Relaxed crystal structures

Ca2OTe (P4/nmm), relaxed in r2SCAN:
{"group": "P4/nmm", "origin": 2, "cell": {"a": 4.505, "c": 9.035}, "sites": [["Ca", "2a", 0.75, 0.25, 0], ["Ca", "2c", 0.25, 0.25, 0.3246], ["O", "2c", 0.25, 0.25, 0.0776], ["Te", "2c", 0.25, 0.25, 0.6859]]}

HfOI2 (Immm), relaxed in r2SCAN:
{"group": "Immm", "cell": {"a": 3.963, "b": 4.12, "c": 14.948}, "sites": [["Hf", "2a", 0, 0, 0], ["O", "2b", 0, 0.5, 0.5], ["I", "4j", 0.5, 0, 0.3612]]}

Mg2OTe (P4/nmm), relaxed in r2SCAN:
{"group": "P4/nmm", "origin": 2, "cell": {"a": 4.06, "c": 8.531}, "sites": [["Mg", "2a", 0.75, 0.25, 0], ["Mg", "2c", 0.25, 0.25, 0.3078], ["O", "2c", 0.25, 0.25, 0.0659], ["Te", "2c", 0.25, 0.25, 0.6682]]}

Mg2OTe (Pmmn), relaxed in r2SCAN:
{"group": "Pmmn", "origin": 2, "cell": {"a": 3.977, "b": 4.128, "c": 8.558}, "sites": [["Mg", "2a", 0.25, 0.25, 0.1933], ["Mg", "2b", 0.25, 0.75, 0.4794], ["O", "2a", 0.25, 0.25, 0.4341], ["Te", "2a", 0.25, 0.25, 0.8323]]}

Ca2OSe (Pmmn), relaxed in r2SCAN:
{"group": "Pmmn", "origin": 2, "cell": {"a": 4.003, "b": 4.602, "c": 8.882}, "sites": [["Ca", "2a", 0.25, 0.25, 0.1636], ["Ca", "2b", 0.25, 0.75, 0.4473], ["O", "2a", 0.25, 0.25, 0.4177], ["Se", "2a", 0.25, 0.25, 0.8269]]}

Sr2OSe (Pmmn), relaxed in r2SCAN:
{"group": "Pmmn", "origin": 2, "cell": {"a": 4.234, "b": 4.935, "c": 9.443}, "sites": [["Sr", "2a", 0.25, 0.25, 0.1614], ["Sr", "2b", 0.25, 0.75, 0.4457], ["O", "2a", 0.25, 0.25, 0.4153], ["Se", "2a", 0.25, 0.25, 0.8253]]}

Ca2OS (R-3m), relaxed in HSEsol:
{"group": "R-3m", "cell": {"a": 3.656, "c": 18.22}, "sites": [["O", "3a", 0, 0, 0], ["S", "3b", 0, 0, 0.5], ["Ca", "6c", 0, 0, 0.2614]]}

Ca2OSe (Pmmm), relaxed in r2SCAN:
{"group": "Pmmm", "cell": {"a": 3.841, "b": 4.588, "c": 13.742}, "sites": [["Ca", "1a", 0, 0, 0], ["O", "1e", 0, 0.5, 0], ["Ca", "2t", 0.5, 0.5, 0.1131], ["O", "2s", 0.5, 0, 0.1166], ["Ca", "2s", 0.5, 0, 0.2827], ["Se", "2r", 0, 0.5, 0.2838], ["Se", "1d", 0.5, 0, 0.5], ["Ca", "1g", 0, 0.5, 0.5]]}

Zn2OS (Pna21), relaxed in HSEsol:
{"group": "Pna2_1", "cell": {"a": 6.058, "b": 6.948, "c": 5.687}, "sites": [["O", "4a", 0.0721, 0.1276, 0], ["S", "4a", 0.4044, 0.1211, 0.5007], ["Zn", "4a", 0.0544, 0.1005, 0.3446], ["Zn", "4a", 0.3863, 0.1497, 0.9078]]}

Ca2OSe (Pmmm), relaxed in HSEsol:
{"group": "Pmmm", "cell": {"a": 3.951, "b": 4.568, "c": 17.691}, "sites": [["Ca", "1a", 0, 0, 0], ["Se", "1f", 0.5, 0.5, 0], ["O", "2q", 0, 0, 0.1283], ["Ca", "2r", 0, 0.5, 0.1412], ["Ca", "2s", 0.5, 0, 0.1954], ["O", "2t", 0.5, 0.5, 0.2086], ["Ca", "2t", 0.5, 0.5, 0.3354], ["Se", "2q", 0, 0, 0.3326], ["Ca", "1c", 0, 0, 0.5], ["Se", "1h", 0.5, 0.5, 0.5]]}

Ca2OSe (Pmmm), relaxed in HSEsol:
{"group": "Pmmm", "cell": {"a": 3.946, "b": 4.568, "c": 35.425}, "sites": [["Ca", "1a", 0, 0, 0], ["Se", "1f", 0.5, 0.5, 0], ["O", "2q", 0, 0, 0.0642], ["Ca", "2r", 0, 0.5, 0.0703], ["Ca", "2s", 0.5, 0, 0.0978], ["O", "2t", 0.5, 0.5, 0.1039], ["Ca", "2t", 0.5, 0.5, 0.1682], ["Se", "2q", 0, 0, 0.1683], ["O", "2t", 0.5, 0.5, 0.2322], ["Ca", "2s", 0.5, 0, 0.2387], ["Ca", "2r", 0, 0.5, 0.2658], ["O", "2q", 0, 0, 0.2724], ["Ca", "2q", 0, 0, 0.3358], ["Se", "2t", 0.5, 0.5, 0.3343], ["Ca", "2t", 0.5, 0.5, 0.4177], ["Se", "2q", 0, 0, 0.4181], ["Ca", "1c", 0, 0, 0.5], ["Se", "1h", 0.5, 0.5, 0.5]]}

Ca2OSe (Pmmm), relaxed in r2SCAN:
{"group": "Pmmm", "cell": {"a": 3.981, "b": 4.604, "c": 35.76}, "sites": [["Ca", "1a", 0, 0, 0], ["Se", "1f", 0.5, 0.5, 0], ["O", "2q", 0, 0, 0.0643], ["Ca", "2r", 0, 0.5, 0.0703], ["Ca", "2s", 0.5, 0, 0.0979], ["O", "2t", 0.5, 0.5, 0.1039], ["Ca", "2t", 0.5, 0.5, 0.1682], ["Se", "2q", 0, 0, 0.1683], ["O", "2t", 0.5, 0.5, 0.2323], ["Ca", "2s", 0.5, 0, 0.2387], ["Ca", "2r", 0, 0.5, 0.266], ["O", "2q", 0, 0, 0.2725], ["Ca", "2q", 0, 0, 0.3359], ["Se", "2t", 0.5, 0.5, 0.3343], ["Ca", "2t", 0.5, 0.5, 0.4178], ["Se", "2q", 0, 0, 0.4182], ["Ca", "1c", 0, 0, 0.5], ["Se", "1h", 0.5, 0.5, 0.5]]}
